Relaxed structures: P-6m2 NbN(10-10) on I4/mmm Ba3In2O6(001)

2 cells of NbN(10-10) on 1 of Ba3In2O6(001), with [1-21-3] along [010]; the film is strained by +3.2% and +0.6% in the plane and −0.9% along its normal. The learned potential PET-MAD placed the film on the substrate, for up to three pairs of terminations. DFT then relaxed up to 6 Å on each side of the interface, with the rest of the substrate held and the rest of the film rigid, and the same atoms of each slab alone.

The interface (9 Ba, 6 In, 10 N, 10 Nb and 18 O atoms), relaxed in r2SCAN+rVV10:
53
Lattice="4.1927 0 0 0 4.1927 0 0 0 56" pbc="T T F"
O 2.092 2.101 6.555
Ba 0.002 4.19 6.876
In 2.096 2.098 8.614
O 2.096 0.001 9.015
O 4.192 2.096 9.012
Ba 4.192 4.191 10.823
O 2.096 0 12.637
O 0 2.096 12.637
In 2.096 2.096 13.031
Ba 0 0 14.775
O 2.096 2.096 15.113
O 0 0 17.321
Ba 2.096 2.096 17.659
In 0 0 19.403
O 2.096 0 19.797
O 0 2.096 19.797
Ba 2.096 2.096 21.603
O 2.096 0 23.409
O 0 2.096 23.409
In 0 0 23.803
Ba 2.096 2.096 25.548
O 0 0 25.885
O 2.096 2.096 28.093
Ba 0 0 28.431
In 2.096 2.096 30.175
O 2.096 0 30.57
O 0 2.096 30.57
Ba 0.001 0 32.307
O 2.099 0 34.222
O 0.003 2.097 34.222
In 2.099 2.097 34.46
Ba 0.002 0.001 36.175
O 2.102 2.096 36.598
N 2.103 0 38.605
N 0.006 2.096 38.605
Nb 2.102 2.096 38.631
Nb 0.008 4.192 39.45
N 0.979 0.971 41.142
N 3.23 3.222 41.143
Nb 3.155 1.046 41.92
Nb 1.054 3.147 41.92
N 2.105 0 43.626
N 0.009 2.097 43.626
Nb 0.006 0.001 44.468
Nb 2.102 2.097 44.468
N 1.053 1.051 46.149
N 3.149 3.147 46.149
Nb 3.149 1.051 47.007
Nb 1.053 3.147 47.007
N 2.103 0.003 48.697
N 0.006 2.099 48.697
Nb 0.008 0.007 49.48
Nb 2.105 2.103 49.48

The strained slab of P-6m2 NbN(10-10) alone (10 N and 10 Nb atoms), relaxed in r2SCAN+rVV10:
20
Lattice="4.1927 0 0 0 4.1927 0 0 0 24" pbc="T T F"
N 2.104 0.001 6.67
N 0.007 2.098 6.67
Nb 0.007 0.002 7.233
Nb 2.104 2.098 7.233
N 1.055 1.049 9.005
N 3.152 3.146 9.005
Nb 3.152 1.049 9.822
Nb 1.055 3.146 9.822
N 2.104 0.001 11.523
N 0.008 2.097 11.523
Nb 0.005 0.002 12.364
Nb 2.101 2.098 12.364
N 1.052 1.051 14.046
N 3.148 3.148 14.046
Nb 3.148 1.051 14.903
Nb 1.052 3.148 14.903
N 2.102 0.004 16.593
N 0.005 2.1 16.593
Nb 0.007 0.007 17.377
Nb 2.104 2.104 17.377
